Relaxed structures: Cu(111) on TaC(001) (rock salt structure)

The metal film is strained to fit the substrate, and the learned potential PET-MAD placed it. DFT then relaxed the substrate's upper half and the film's two nearest planes, with the rest of the film rigid.

The substrate's slab alone (20 C and 20 Ta atoms), relaxed in r2SCAN+rVV10:
40
Lattice="3.1496 3.1496 0 -6.2993 9.4489 0 0 0 26.3199" pbc="T T F"
C 1.574 1.574 5.5
C -1.576 4.723 5.5
C 1.574 4.723 5.5
C -4.726 7.873 5.5
C -1.576 7.873 5.5
Ta -0.001 3.149 5.703
Ta 3.149 3.149 5.703
Ta -3.15 6.298 5.703
Ta -0.001 6.298 5.703
Ta -3.15 9.448 5.703
C 0 0 7.799
Ta 1.575 1.575 7.799
C 0 3.15 7.799
Ta -1.575 4.724 7.799
Ta 1.575 4.724 7.799
C -3.15 6.299 7.799
C 0 6.299 7.799
Ta -4.724 7.874 7.799
Ta -1.575 7.874 7.799
C -3.15 9.449 7.799
Ta 0 3.147 9.947
Ta -3.15 6.297 9.947
Ta 0 6.297 9.947
Ta -3.15 9.446 9.947
Ta -3.15 12.596 9.947
C -1.575 4.722 10.06
C 1.575 4.722 10.06
C -4.725 7.872 10.06
C -1.575 7.872 10.06
C -4.725 11.021 10.06
Ta -1.575 4.722 12.111
Ta 1.575 4.722 12.111
Ta -4.725 7.872 12.111
Ta -1.575 7.872 12.111
Ta -4.725 11.021 12.111
C 0 3.147 12.299
C -3.15 6.297 12.299
C 0 6.297 12.299
C -3.15 9.447 12.299
C -3.15 12.596 12.299

The strained film alone (36 Cu atoms), relaxed in r2SCAN+rVV10:
36
Lattice="3.1496 3.1496 0 -6.2993 9.4489 0 0 0 26.3199" pbc="T T F"
Cu 0.767 1.489 14.536
Cu -0.983 3.239 14.536
Cu 1.467 3.939 14.536
Cu -2.733 4.988 14.536
Cu -0.283 5.688 14.536
Cu -4.482 6.738 14.536
Cu -2.033 7.438 14.536
Cu -3.783 9.188 14.536
Cu -3.083 11.638 14.536
Cu -0.657 1.817 16.571
Cu 1.793 2.517 16.571
Cu 0.043 4.266 16.571
Cu -1.707 6.016 16.571
Cu 0.743 6.716 16.571
Cu -3.456 7.766 16.571
Cu -1.007 8.466 16.571
Cu -5.206 9.516 16.571
Cu -2.757 10.216 16.571
Cu 0.371 2.849 18.618
Cu 2.821 3.548 18.618
Cu -1.378 4.598 18.618
Cu 1.071 5.298 18.618
Cu -3.128 6.348 18.618
Cu -0.678 7.048 18.618
Cu -4.878 8.098 18.618
Cu -2.428 8.798 18.618
Cu -4.178 10.548 18.618
Cu 0.721 1.449 20.674
Cu -1.028 3.199 20.674
Cu 1.421 3.898 20.674
Cu -2.778 4.948 20.674
Cu -0.329 5.648 20.674
Cu -2.078 7.398 20.674
Cu -3.828 9.148 20.674
Cu -1.378 9.848 20.674
Cu -3.128 11.598 20.674
